Relaxed surfaces of V2AlN (P63/mmc)

Miller indices refer to the conventional cell with roughly a = 2.8 Å, c = 13.2 Å. A slab's termination, or an adsorbate's site, needn't be the most stable one. Unless it was free, the lattice is the bulk crystal's, which may come from another functional.

A (10-10) slab (10 Al, 10 N and 20 V atoms), relaxed in PBEsol:
40
Lattice="2.8481 0 0 0 12.9921 0 0 0 27.715" pbc="T T F"
Al 1.424 3.248 7.356
V 0 1.152 8.301
V 0 5.345 8.301
N 1.424 6.531 8.809
N 1.424 12.957 8.809
V 0 7.503 9.75
V 0 11.985 9.75
Al 0 3.248 9.831
Al 1.424 9.744 10.393
V 1.424 1.085 10.603
V 1.424 5.411 10.603
N 0 6.525 11.398
N 0 12.963 11.398
Al 1.424 3.248 12.248
V 1.424 7.621 12.241
V 1.424 11.867 12.241
V 0 1.099 13.036
V 0 5.397 13.036
Al 0 9.744 12.989
N 1.424 0 13.857
N 1.424 6.496 13.857
Al 0 3.248 14.726
V 0 7.595 14.679
V 0 11.893 14.679
V 1.424 1.125 15.474
V 1.424 5.371 15.474
Al 1.424 9.744 15.467
N 0 0.029 16.317
N 0 6.467 16.317
V 1.424 7.581 17.112
V 1.424 11.907 17.112
Al 1.424 3.248 17.322
Al 0 9.744 17.884
V 0 1.007 17.965
V 0 5.489 17.965
N 1.424 0.035 18.906
N 1.424 6.461 18.906
V 0 7.648 19.414
V 0 11.841 19.414
Al 1.424 9.744 20.359

A (10-11) slab (10 Al, 10 N and 20 V atoms), relaxed in PBEsol with the first 15 atoms held:
40
Lattice="2.8481 0 0 1.4241 13.2241 0 0 0 27.4865" pbc="T T F"
V 1.424 6.385 11.728
N 2.848 11.844 11.927
V 2.848 4.079 12.127
V 1.424 10.614 12.53
Al 2.848 8.346 12.937
N 1.424 5.002 13.139
Al 2.848 1.657 13.341
V 2.848 12.614 13.747
V 2.848 5.925 14.151
N 1.424 11.384 14.35
V 1.424 3.619 14.55
V 2.848 10.154 14.954
Al 1.424 7.886 15.36
N 2.848 4.542 15.562
Al 1.424 1.197 15.764
V 2.848 4.985 7.5
N 1.424 6.016 8.175
Al 2.848 2.491 8.381
V 1.424 0.3 9.083
V 2.848 6.777 9.309
N 1.424 12.275 9.367
V 1.424 4.537 9.682
V 2.848 11.16 10.128
Al 1.424 8.842 10.378
N 2.848 5.459 10.705
Al 1.424 2.152 10.893
V 1.424 13.078 11.332
V 1.424 12.176 16.128
V 1.424 5.472 16.549
N 2.848 10.96 16.77
V 2.848 3.232 17.039
V 1.424 9.72 17.346
Al 2.848 7.456 17.718
N 1.424 4.066 18.103
Al 2.848 0.694 18.226
V 2.848 11.645 18.567
V 2.848 5.119 18.829
N 1.424 10.514 19.303
V 2.848 9.247 19.592
Al 1.424 7.011 20.148

A (20-21) slab (18 Al, 18 N and 36 V atoms), relaxed in PBEsol with the first 30 atoms held:
72
Lattice="2.8481 0 0 1.4241 26.1009 0 0 0 27.2481" pbc="T T F"
Al 1.424 22.246 11.374
V 1.424 7.014 11.58
V 2.848 0.469 11.784
N 2.848 18.935 11.885
V 1.424 11.299 11.986
V 2.848 4.755 12.191
Al 1.424 15.624 12.397
N 2.848 25.402 12.499
Al 2.848 9.079 12.602
V 1.424 19.948 12.807
V 2.848 13.403 13.012
N 1.424 5.768 13.113
V 1.424 24.233 13.214
V 2.848 17.688 13.419
Al 2.848 2.457 13.625
N 1.424 12.235 13.727
Al 2.848 22.013 13.829
V 2.848 6.781 14.035
V 1.424 0.236 14.24
N 1.424 18.702 14.341
V 2.848 11.066 14.442
V 1.424 4.521 14.647
Al 2.848 15.39 14.852
N 1.424 25.169 14.955
Al 1.424 8.846 15.057
V 2.848 19.715 15.263
V 1.424 13.17 15.468
N 2.848 5.535 15.569
V 2.848 24 15.67
V 1.424 17.455 15.874
V 2.848 5.219 7.503
Al 1.424 16.103 7.54
N 1.424 6.31 8.077
V 2.848 13.916 8.28
Al 2.848 2.814 8.616
N 1.424 12.686 8.677
V 2.848 18.106 8.687
V 2.848 7.176 9.133
N 1.424 19.237 9.319
V 1.424 0.69 9.513
V 2.848 11.632 9.526
V 1.424 4.978 9.716
N 1.424 25.567 9.916
Al 1.424 9.339 9.998
Al 2.848 15.859 9.994
V 2.848 20.109 10.36
N 2.848 5.996 10.647
V 1.424 13.634 10.569
V 2.848 24.529 10.786
V 1.424 17.922 10.981
Al 1.424 2.715 11.146
N 2.848 12.46 11.262
Al 1.424 2.207 16.246
N 2.848 12.015 16.193
Al 1.424 21.772 16.235
V 1.424 6.547 16.479
V 1.424 25.994 16.697
V 1.424 10.838 16.878
N 2.848 18.396 16.883
V 2.848 4.385 17.118
Al 1.424 15.098 17.37
Al 2.848 8.622 17.458
V 1.424 19.502 17.531
N 2.848 24.948 17.558
V 2.848 12.868 17.923
V 1.424 23.714 17.954
N 1.424 5.256 18.152
Al 2.848 21.515 18.681
V 2.848 6.389 18.774
N 1.424 11.805 18.757
V 2.848 10.571 19.162
Al 1.424 8.393 19.915

A (10-12) slab (10 Al, 10 N and 20 V atoms), relaxed in PBEsol:
40
Lattice="2.8481 0 0 0 13.8971 0 0 0 26.0989" pbc="T T F"
V 0 4.338 7.467
Al 0 1.763 7.956
N 1.424 5.215 8.309
N 0 12.101 8.338
V 1.424 13.387 8.269
Al 0 8.583 8.767
V 1.424 10.86 8.869
V 0 5.859 9.508
V 1.424 3.562 9.589
Al 1.424 1.007 10.368
V 0 12.571 10.401
N 0 4.33 10.727
N 1.424 11.242 10.753
Al 1.424 7.636 11.046
V 0 9.923 11.161
V 0 2.707 11.897
V 1.424 5.053 11.898
Al 0 0.118 12.687
V 1.424 11.727 12.676
N 1.424 3.446 13.049
N 0 10.395 13.049
Al 0 6.774 13.412
V 1.424 9.063 13.423
V 1.424 1.84 14.2
V 0 4.186 14.202
V 0 10.867 14.938
Al 1.424 13.154 15.053
N 1.424 9.548 15.346
N 0 2.563 15.372
Al 1.424 5.886 15.73
V 0 8.219 15.698
V 1.424 3.331 16.51
V 0 1.033 16.591
V 1.424 9.929 17.23
Al 0 12.206 17.332
N 1.424 1.678 17.79
V 1.424 7.403 17.83
N 0 8.689 17.761
Al 0 5.13 18.143
V 0 2.554 18.632
